Relaxed structures: CuIrGeS4

One point defect at a time was put into CuIrGeS4: Cu vacancy; S-on-Ir antisite; H interstitial. The perfect cell has 28 atoms. Its lattice was held, and the atoms relaxed.

CuIrGeS4 (Imma), relaxed in r2SCAN+D3(BJ)-ATM:
{"group": "Imma", "cell": {"a": 6.955, "b": 7.094, "c": 9.765}, "sites": [["Cu", "4e", 0, 0.25, 0.6211], ["Ge", "4c", 0.25, 0.25, 0.25], ["Ir", "4a", 0, 0, 0], ["S", "8h", 0, 0.0107, 0.2412], ["S", "8i", 0.2251, 0.25, 0.0075]]}

A neutral Cu vacancy in CuIrGeS4 (Imma), 28-atom cell, relaxed in r2SCAN:
27
Lattice="-6.9869 0 0 0 -7.1122 0 0 0 9.8078" pbc="T T T"
S -5.407 -1.778 0.078
S -1.579 -1.778 0.078
S 0 -3.482 2.329
S 0 -0.074 2.329
Ge -5.161 -1.778 2.446
Ge -1.826 -1.778 2.446
S -3.493 -3.492 2.56
S -3.493 -0.064 2.56
Cu 0 -5.334 3.675
S -5.067 -1.778 4.835
S -1.92 -1.778 4.835
Ir -3.493 -3.55 4.911
Ir -3.493 -0.007 4.911
S -5.064 -5.334 4.991
S -1.923 -5.334 4.991
Cu 0 -1.778 6.108
S -3.493 -7.04 7.26
S -3.493 -3.628 7.26
Ge -5.238 -5.334 7.389
Ge -1.749 -5.334 7.389
S 0 -7.047 7.454
S 0 -3.621 7.454
Cu -3.493 -1.778 8.61
S -5.415 -5.334 9.72
S -1.572 -5.334 9.72
Ir 0 -7.1 9.793
Ir 0 -3.568 9.793

A neutral Cu vacancy in CuIrGeS4 (Imma), 28-atom cell, relaxed in PBEsol:
27
Lattice="-6.9201 0 0 0 -7.09 0 0 0 9.7353" pbc="T T T"
S -5.362 -1.772 0.066
S -1.558 -1.772 0.066
S 0 -3.481 2.315
S 0 -0.064 2.315
Ge -5.12 -1.772 2.429
Ge -1.801 -1.772 2.429
S -3.46 -3.496 2.54
S -3.46 -0.049 2.54
Cu 0 -5.317 3.653
S -5.016 -1.772 4.81
S -1.904 -1.772 4.81
S -5.013 -5.317 4.941
S -1.907 -5.317 4.941
Ir -3.46 -3.539 4.874
Ir -3.46 -0.006 4.874
Cu 0 -1.772 6.067
S -3.46 -7.03 7.206
S -3.46 -3.605 7.206
Ge -5.191 -5.317 7.332
Ge -1.73 -5.317 7.332
S 0 -7.035 7.396
S 0 -3.599 7.396
Cu -3.46 -1.772 8.543
Ir 0 -7.078 9.721
S -5.364 -5.317 9.663
S -1.556 -5.317 9.663
Ir 0 -3.557 9.721

A neutral Cu vacancy in CuIrGeS4 (Imma), 28-atom cell, relaxed in r2SCAN+D3(BJ)-ATM:
27
Lattice="-6.9546 0 0 0 -7.0936 0 0 0 9.765" pbc="T T T"
S -5.38 -1.773 0.076
S -1.574 -1.773 0.076
S 0 -3.472 2.327
S 0 -0.074 2.327
Ge -5.138 -1.773 2.435
Ge -1.816 -1.773 2.435
S -3.477 -3.488 2.536
S -3.477 -0.059 2.536
Cu 0 -5.32 3.666
S -5.048 -1.773 4.813
S -1.907 -1.773 4.813
Ir -3.477 -3.541 4.888
Ir -3.477 -0.006 4.888
S -5.045 -5.32 4.968
S -1.909 -5.32 4.968
Cu 0 -1.773 6.078
S -3.477 -7.023 7.232
S -3.477 -3.617 7.232
S 0 -7.029 7.415
Ge -5.215 -5.32 7.358
Ge -1.74 -5.32 7.358
S 0 -3.612 7.415
Cu -3.477 -1.773 8.573
S -5.379 -5.32 9.685
S -1.575 -5.32 9.685
Ir 0 -7.081 9.753
Ir 0 -3.559 9.753

A neutral S-on-Ir antisite in CuIrGeS4 (Imma), 28-atom cell, relaxed in r2SCAN:
{"group": "P2/m", "cell": {"a": 7.112, "b": 6.987, "c": 9.808, "beta": 90.0}, "sites": [["Cu", "2m", 0.2433, 0, 0.6208], ["Cu", "2n", 0.2427, 0.5, 0.872], ["Ge", "4o", 0.2533, 0.2506, 0.2476], ["Ir", "1a", 0, 0, 0], ["Ir", "1f", 0, 0.5, 0.5], ["Ir", "1h", 0.5, 0.5, 0.5], ["S", "1d", 0.5, 0, 0], ["S", "2m", 0.0163, 0, 0.2402], ["S", "2m", 0.4954, 0, 0.2449], ["S", "2n", 0.0136, 0.5, 0.2618], ["S", "2n", 0.4921, 0.5, 0.2593], ["S", "4o", 0.232, 0.2376, 0.0051], ["S", "4o", 0.25, 0.275, 0.4927]]}

A neutral S-on-Ir antisite in CuIrGeS4 (Imma), 28-atom cell, relaxed in PBEsol:
{"group": "P2/m", "cell": {"a": 7.09, "b": 6.92, "c": 9.735, "beta": 90.0}, "sites": [["Cu", "2m", 0.2414, 0, 0.6215], ["Cu", "2n", 0.2424, 0.5, 0.8707], ["Ge", "4o", 0.2549, 0.2504, 0.2475], ["Ir", "1a", 0, 0, 0], ["Ir", "1f", 0, 0.5, 0.5], ["Ir", "1h", 0.5, 0.5, 0.5], ["S", "1d", 0.5, 0, 0], ["S", "2m", 0.0163, 0, 0.2402], ["S", "2m", 0.4987, 0, 0.2448], ["S", "2n", 0.0135, 0.5, 0.2613], ["S", "2n", 0.4944, 0.5, 0.2594], ["S", "4o", 0.2338, 0.2365, 0.0034], ["S", "4o", 0.2499, 0.2754, 0.4939]]}

A neutral S-on-Ir antisite in CuIrGeS4 (Imma), 28-atom cell, relaxed in r2SCAN+D3(BJ)-ATM:
{"group": "P2/m", "cell": {"a": 7.094, "b": 6.955, "c": 9.765, "beta": 90.0}, "sites": [["Cu", "2m", 0.243, 0, 0.6208], ["Cu", "2n", 0.2432, 0.5, 0.8718], ["Ge", "4o", 0.2535, 0.2506, 0.2475], ["Ir", "1a", 0, 0, 0], ["Ir", "1f", 0, 0.5, 0.5], ["Ir", "1h", 0.5, 0.5, 0.5], ["S", "1d", 0.5, 0, 0], ["S", "2m", 0.0164, 0, 0.2407], ["S", "2m", 0.4959, 0, 0.2451], ["S", "2n", 0.0136, 0.5, 0.2612], ["S", "2n", 0.4922, 0.5, 0.2588], ["S", "4o", 0.2325, 0.2378, 0.0049], ["S", "4o", 0.25, 0.2744, 0.4928]]}

A neutral H interstitial in CuIrGeS4 (Imma), 28-atom cell, relaxed in r2SCAN:
29
Lattice="-6.9869 0 0 0 -7.1122 0 0 0 9.8078" pbc="T T T"
S -5.379 -1.777 0.045
S -1.536 -1.781 0.064
Cu -3.452 -5.329 1.174
S -6.938 -3.47 2.337
S -6.93 -0.066 2.33
Ge -5.183 -1.77 2.409
Ge -1.69 -1.766 2.425
S -3.436 -3.47 2.498
S -3.435 -0.072 2.503
Cu -6.937 -5.327 3.665
Ir -3.438 -3.547 4.843
S -4.993 -1.777 4.773
S -1.867 -1.779 4.785
Ir -3.441 -7.105 4.864
S -5.014 -5.329 4.898
S -1.87 -5.331 4.926
Cu -6.888 -1.909 5.952
S -3.462 -7.061 7.224
S -3.45 -3.584 7.223
Ge -5.131 -5.224 7.339
Ge -1.725 -5.248 7.328
S -6.957 -3.622 7.431
H -1.383 -0.625 7.379
S -0.096 -0.071 7.427
Cu -3.457 -1.757 8.603
S -5.374 -5.332 9.738
S -1.533 -5.333 9.729
Ir -6.949 -3.554 9.795
Ir -6.954 -0.011 9.787

A neutral H interstitial in CuIrGeS4 (Imma), 28-atom cell, relaxed in PBEsol:
29
Lattice="-6.9201 0 0 0 -7.09 0 0 0 9.7353" pbc="T T T"
S -5.328 -1.775 0.032
S -1.513 -1.78 0.047
Cu -3.413 -5.316 1.172
S -6.869 -3.472 2.322
S -6.86 -0.06 2.312
Ge -5.131 -1.768 2.393
Ge -1.671 -1.764 2.406
S -3.4 -3.472 2.477
S -3.401 -0.066 2.485
Cu -6.869 -5.315 3.631
Ir -3.403 -3.542 4.81
S -4.941 -1.774 4.753
S -1.849 -1.778 4.764
Ir -3.401 0 4.829
S -4.959 -5.319 4.854
S -1.851 -5.318 4.879
Cu -6.825 -1.874 5.942
S -3.407 -7.058 7.174
S -3.428 -3.572 7.168
Ge -5.103 -5.241 7.279
Ge -1.707 -5.21 7.274
H -1.456 -0.539 7.309
S -6.876 -3.6 7.374
S -0.084 -0.061 7.366
Cu -3.422 -1.771 8.533
S -5.323 -5.321 9.676
S -1.511 -5.32 9.667
Ir -6.877 -3.546 9.721
Ir -6.884 -0.013 9.71

A neutral H interstitial in CuIrGeS4 (Imma), 28-atom cell, relaxed in r2SCAN+D3(BJ)-ATM:
29
Lattice="-6.9546 0 0 0 -7.0936 0 0 0 9.765" pbc="T T T"
S -5.35 -1.773 0.044
S -1.531 -1.777 0.062
Cu -3.435 -5.315 1.168
S -6.905 -3.462 2.332
S -6.897 -0.064 2.324
Ge -5.158 -1.765 2.398
Ge -1.681 -1.761 2.414
S -3.419 -3.462 2.481
S -3.418 -0.07 2.487
Cu -6.906 -5.314 3.649
Ir -3.424 -7.087 4.843
Ir -3.422 -3.539 4.822
S -4.973 -1.772 4.752
S -1.854 -1.774 4.765
S -4.994 -5.316 4.877
S -1.857 -5.317 4.905
Cu -6.857 -1.897 5.929
S -3.444 -7.045 7.199
S -3.437 -3.577 7.196
Ge -5.115 -5.219 7.306
Ge -1.718 -5.232 7.296
H -1.387 -0.617 7.345
S -6.925 -3.611 7.393
S -0.092 -0.068 7.387
Cu -3.44 -1.757 8.567
S -5.345 -5.319 9.697
S -1.529 -5.319 9.687
Ir -6.92 -0.011 9.743
Ir -6.916 -3.544 9.752
